Relaxed structures from a DFT study of gaseous AsFBr2; name: dibromofluoroarsine

They can include metastable forms and fragments. An ion may have rearranged or come apart. Learned potentials proposed many of the starting structures.

The neutral form of AsFBr2 (1 As, 2 Br and 1 F atoms, singlet), relaxed in ωB97X-D3(BJ):
4
pbc="F F F"
As -0.749 -0.177 0.154
F -0.626 0.989 -1.122
Br 0.621 0.896 1.67
Br 0.753 -1.708 -0.702

The cation of AsFBr2 (1 As, 2 Br and 1 F atoms, charge +1, doublet), relaxed in ωB97X-D3(BJ):
4
pbc="F F F"
As -0.507 -0.12 0.15
F -0.742 0.992 -1.094
Br 0.661 0.952 1.71
Br 0.588 -1.824 -0.766

The anion of AsFBr2 (1 As, 2 Br and 1 F atoms, charge -1, doublet), relaxed in ωB97X-D3(BJ):
4
pbc="F F F"
As 0.101 -0.309 0.322
F -0.282 0.877 -0.91
Br 0.033 1.579 2.104
Br 0.148 -2.146 -1.516
